Relaxed structures from a DFT study of these cases:
- Al in place of one Ni atom in the top plane of the ferromagnetic Ni(100) surface
- Al in place of one Ni atom 1.7 Å below the ferromagnetic Ni(100) surface
- Al in place of one Ni atom 3.4 Å below the ferromagnetic Ni(100) surface
- Al in place of one Ni atom 5.2 Å below the ferromagnetic Ni(100) surface

They can include metastable forms, forms that only their symmetry keeps from distorting, and reference structures, such as a clean host or a free molecule. Many lattices were held, and may come from another functional. Learned potentials proposed many of the starting structures, and made any amorphous part.

A slab (63 Ni atoms, net moment 38.7 μB), relaxed in rev-vdW-DF2 with the first 18 atoms held:
63
Lattice="7.4071 0 0 0 7.4071 0 0 0 24" pbc="T T F"
Ni 0 0 5.5
Ni 2.469 0 5.5
Ni 4.938 0 5.5
Ni 0 2.469 5.5
Ni 2.469 2.469 5.5
Ni 4.938 2.469 5.5
Ni 0 4.938 5.5
Ni 2.469 4.938 5.5
Ni 4.938 4.938 5.5
Ni 1.234 1.234 7.246
Ni 3.704 1.234 7.246
Ni 6.173 1.234 7.246
Ni 1.234 3.704 7.246
Ni 3.704 3.704 7.246
Ni 6.173 3.704 7.246
Ni 1.234 6.173 7.246
Ni 3.704 6.173 7.246
Ni 6.173 6.173 7.246
Ni 0 0 8.999
Ni 2.469 0 8.999
Ni 4.938 0 8.999
Ni 0 2.469 8.999
Ni 2.469 2.469 8.999
Ni 4.938 2.469 8.999
Ni 0 4.938 8.999
Ni 2.469 4.938 8.999
Ni 4.938 4.938 8.999
Ni 1.235 1.235 10.748
Ni 3.704 1.234 10.748
Ni 6.172 1.235 10.748
Ni 1.234 3.704 10.748
Ni 3.704 3.704 10.748
Ni 6.173 3.704 10.748
Ni 1.235 6.172 10.748
Ni 3.704 6.173 10.748
Ni 6.172 6.172 10.748
Ni 0 0 12.497
Ni 2.469 0 12.497
Ni 4.938 0 12.497
Ni 0 2.469 12.497
Ni 2.469 2.469 12.497
Ni 4.938 2.469 12.497
Ni 0 4.938 12.497
Ni 2.469 4.938 12.497
Ni 4.938 4.938 12.497
Ni 1.235 1.235 14.256
Ni 3.704 1.235 14.256
Ni 6.172 1.235 14.256
Ni 1.235 3.704 14.256
Ni 3.704 3.704 14.256
Ni 6.172 3.704 14.256
Ni 1.235 6.172 14.256
Ni 3.704 6.172 14.256
Ni 6.172 6.172 14.256
Ni 0 0 15.946
Ni 2.469 0 15.947
Ni 4.938 0 15.947
Ni 0 2.469 15.947
Ni 2.469 2.469 15.947
Ni 4.938 2.469 15.947
Ni 0 4.938 15.947
Ni 2.469 4.938 15.947
Ni 4.938 4.938 15.947

A slab (1 Al and 62 Ni atoms, net moment 36.3 μB), relaxed in rev-vdW-DF2 with the first 18 atoms held:
63
Lattice="7.4071 0 0 0 7.4071 0 0 0 24" pbc="T T F"
Ni 0 0 5.5
Ni 2.469 0 5.5
Ni 4.938 0 5.5
Ni 0 2.469 5.5
Ni 2.469 2.469 5.5
Ni 4.938 2.469 5.5
Ni 0 4.938 5.5
Ni 2.469 4.938 5.5
Ni 4.938 4.938 5.5
Ni 1.234 1.234 7.246
Ni 3.704 1.234 7.246
Ni 6.173 1.234 7.246
Ni 1.234 3.704 7.246
Ni 3.704 3.704 7.246
Ni 6.173 3.704 7.246
Ni 1.234 6.173 7.246
Ni 3.704 6.173 7.246
Ni 6.173 6.173 7.246
Ni 0 0 8.999
Ni 2.469 0 8.999
Ni 4.938 0 9
Ni 0 2.469 8.999
Ni 2.469 2.469 8.999
Ni 4.938 2.469 8.999
Ni 0 4.938 8.999
Ni 2.469 4.938 8.999
Ni 4.938 4.938 8.999
Ni 1.234 1.232 10.747
Ni 3.704 1.234 10.75
Ni 6.172 1.234 10.75
Ni 1.234 3.703 10.748
Ni 3.706 3.703 10.747
Ni 6.17 3.703 10.747
Ni 1.234 6.175 10.747
Ni 3.704 6.173 10.75
Ni 6.172 6.173 10.75
Ni 0 0 12.499
Ni 2.468 0 12.499
Ni 4.938 0 12.504
Ni 0.002 2.472 12.49
Ni 2.466 2.472 12.489
Ni 4.938 2.469 12.499
Ni 0.003 4.935 12.49
Ni 2.466 4.935 12.489
Ni 4.938 4.938 12.499
Ni 1.234 1.235 14.249
Ni 3.703 3.703 14.249
Ni 6.172 3.703 14.249
Ni 1.234 6.172 14.249
Ni 3.703 1.235 14.255
Ni 6.172 1.235 14.255
Ni 1.235 3.703 14.256
Ni 3.703 6.172 14.255
Ni 6.172 6.172 14.255
Ni 0.006 0 15.95
Ni 2.47 2.468 15.946
Ni 7.406 2.468 15.945
Ni 2.47 4.939 15.946
Ni 7.406 4.939 15.945
Ni 2.461 0 15.95
Ni 4.938 2.475 15.95
Ni 4.938 4.931 15.951
Al 4.936 0 16.082

A slab (1 Al and 62 Ni atoms, net moment 36.1 μB), relaxed in rev-vdW-DF2 with the first 18 atoms held:
63
Lattice="7.4071 0 0 0 7.4071 0 0 0 24" pbc="T T F"
Ni 0 0 5.5
Ni 2.469 0 5.5
Ni 4.938 0 5.5
Ni 0 2.469 5.5
Ni 2.469 2.469 5.5
Ni 4.938 2.469 5.5
Ni 0 4.938 5.5
Ni 2.469 4.938 5.5
Ni 4.938 4.938 5.5
Ni 1.234 1.234 7.246
Ni 3.704 1.234 7.246
Ni 6.173 1.234 7.246
Ni 1.234 3.704 7.246
Ni 3.704 3.704 7.246
Ni 6.173 3.704 7.246
Ni 1.234 6.173 7.246
Ni 3.704 6.173 7.246
Ni 6.173 6.173 7.246
Ni 0 0 9.002
Ni 4.938 0 9.002
Ni 2.469 2.469 8.994
Ni 4.939 2.469 8.997
Ni 7.406 2.469 8.997
Ni 0 4.938 9.002
Ni 2.469 4.939 8.997
Ni 4.938 4.938 9.002
Ni 2.469 7.406 8.997
Ni 1.24 1.24 10.743
Ni 3.699 1.24 10.743
Ni 6.173 1.237 10.749
Ni 1.24 3.699 10.743
Ni 3.699 3.699 10.743
Ni 6.173 3.701 10.749
Ni 1.237 6.173 10.749
Ni 3.701 6.173 10.749
Ni 6.173 6.173 10.752
Ni 0.008 0.008 12.49
Ni 2.469 0 12.5
Ni 4.931 0.008 12.49
Ni 0 2.469 12.5
Ni 2.469 2.469 12.506
Ni 4.939 2.469 12.499
Ni 0.008 4.931 12.49
Ni 2.47 4.939 12.499
Ni 4.931 4.931 12.49
Ni 1.23 1.23 14.265
Ni 3.71 1.23 14.265
Ni 6.173 1.238 14.266
Ni 1.23 3.71 14.265
Ni 3.71 3.71 14.265
Ni 6.173 3.701 14.266
Ni 1.238 6.173 14.266
Ni 3.702 6.173 14.266
Al 6.174 6.173 14.256
Ni 2.47 2.47 15.943
Ni 0.005 0.005 15.985
Ni 4.935 0.005 15.985
Ni 4.94 2.47 15.956
Ni 7.406 2.469 15.956
Ni 0.005 4.934 15.985
Ni 2.47 4.94 15.956
Ni 4.935 4.935 15.985
Ni 2.47 7.406 15.956

A slab (1 Al and 62 Ni atoms, net moment 36.2 μB), relaxed in rev-vdW-DF2 with the first 18 atoms held:
63
Lattice="7.4071 0 0 0 7.4071 0 0 0 24" pbc="T T F"
Ni 0 0 5.5
Ni 2.469 0 5.5
Ni 4.938 0 5.5
Ni 0 2.469 5.5
Ni 2.469 2.469 5.5
Ni 4.938 2.469 5.5
Ni 0 4.938 5.5
Ni 2.469 4.938 5.5
Ni 4.938 4.938 5.5
Ni 1.234 1.234 7.246
Ni 3.704 1.234 7.246
Ni 6.173 1.234 7.246
Ni 1.234 3.704 7.246
Ni 3.704 3.704 7.246
Ni 6.173 3.704 7.246
Ni 1.234 6.173 7.246
Ni 3.704 6.173 7.246
Ni 6.173 6.173 7.246
Ni 0 0 9.006
Ni 2.471 0 9.002
Ni 4.936 0 9.003
Ni 0 2.471 9.003
Ni 2.473 2.473 8.996
Ni 4.934 2.473 8.996
Ni 0 4.936 9.003
Ni 2.473 4.934 8.996
Ni 4.934 4.934 8.996
Ni 1.242 1.242 10.749
Ni 6.166 1.242 10.749
Ni 1.242 6.166 10.749
Ni 6.166 6.166 10.749
Ni 3.704 1.235 10.758
Ni 1.235 3.704 10.758
Ni 3.704 3.704 10.76
Ni 6.173 3.704 10.758
Ni 3.704 6.173 10.758
Al 0 0 12.514
Ni 2.475 0 12.517
Ni 4.933 0 12.517
Ni 0 2.475 12.517
Ni 2.467 2.467 12.517
Ni 4.941 2.467 12.517
Ni 0 4.933 12.517
Ni 2.467 4.941 12.517
Ni 4.94 4.941 12.517
Ni 1.241 1.242 14.296
Ni 3.704 1.235 14.286
Ni 6.166 1.241 14.296
Ni 1.235 3.704 14.287
Ni 3.704 3.704 14.282
Ni 6.173 3.704 14.286
Ni 1.241 6.166 14.296
Ni 3.704 6.173 14.286
Ni 6.166 6.166 14.296
Ni 0 0 15.972
Ni 2.474 0.001 15.982
Ni 4.933 0 15.982
Ni 0 2.474 15.982
Ni 2.477 2.477 15.991
Ni 4.93 2.477 15.991
Ni 0 4.934 15.982
Ni 2.477 4.931 15.991
Ni 4.93 4.931 15.991

A slab (1 Al and 62 Ni atoms, net moment 36.2 μB), relaxed in rev-vdW-DF2 with the first 18 atoms held:
63
Lattice="7.4071 0 0 0 7.4071 0 0 0 24" pbc="T T F"
Ni 0 0 5.5
Ni 2.469 0 5.5
Ni 4.938 0 5.5
Ni 0 2.469 5.5
Ni 2.469 2.469 5.5
Ni 4.938 2.469 5.5
Ni 0 4.938 5.5
Ni 2.469 4.938 5.5
Ni 4.938 4.938 5.5
Ni 1.234 1.234 7.246
Ni 3.704 1.234 7.246
Ni 6.173 1.234 7.246
Ni 1.234 3.704 7.246
Ni 3.704 3.704 7.246
Ni 6.173 3.704 7.246
Ni 1.234 6.173 7.246
Ni 3.704 6.173 7.246
Ni 6.173 6.173 7.246
Ni 2.475 0.006 8.994
Ni 7.401 0.006 8.994
Ni 0.001 2.469 9.005
Ni 2.468 2.469 9.005
Ni 4.938 2.469 9.005
Ni 2.475 4.932 8.994
Ni 4.938 4.939 9.005
Ni 7.401 4.932 8.994
Ni 4.938 7.406 9.005
Ni 1.235 1.238 10.761
Ni 3.701 1.232 10.759
Ni 6.175 1.232 10.759
Ni 1.235 3.7 10.761
Ni 3.701 3.706 10.759
Ni 6.175 3.706 10.759
Al 1.234 6.173 10.765
Ni 3.707 6.172 10.761
Ni 6.169 6.172 10.761
Ni 2.478 0.009 12.529
Ni 4.938 0.001 12.516
Ni 7.398 0.009 12.529
Ni 2.471 2.469 12.516
Ni 4.938 2.469 12.514
Ni 7.406 2.469 12.516
Ni 2.478 4.929 12.529
Ni 4.938 4.936 12.516
Ni 7.398 4.929 12.529
Ni 1.235 1.238 14.277
Ni 3.709 1.239 14.287
Ni 6.168 1.239 14.286
Ni 1.235 3.7 14.277
Ni 3.709 3.698 14.287
Ni 6.168 3.698 14.287
Ni 1.235 6.172 14.271
Ni 3.707 6.172 14.277
Ni 6.169 6.172 14.277
Ni 0.003 2.468 15.974
Ni 2.467 2.468 15.975
Ni 4.939 2.468 15.979
Ni 0.001 4.938 15.965
Ni 2.469 4.938 15.965
Ni 4.939 4.94 15.975
Ni 0.001 7.406 15.964
Ni 2.469 7.406 15.965
Ni 4.939 7.404 15.974
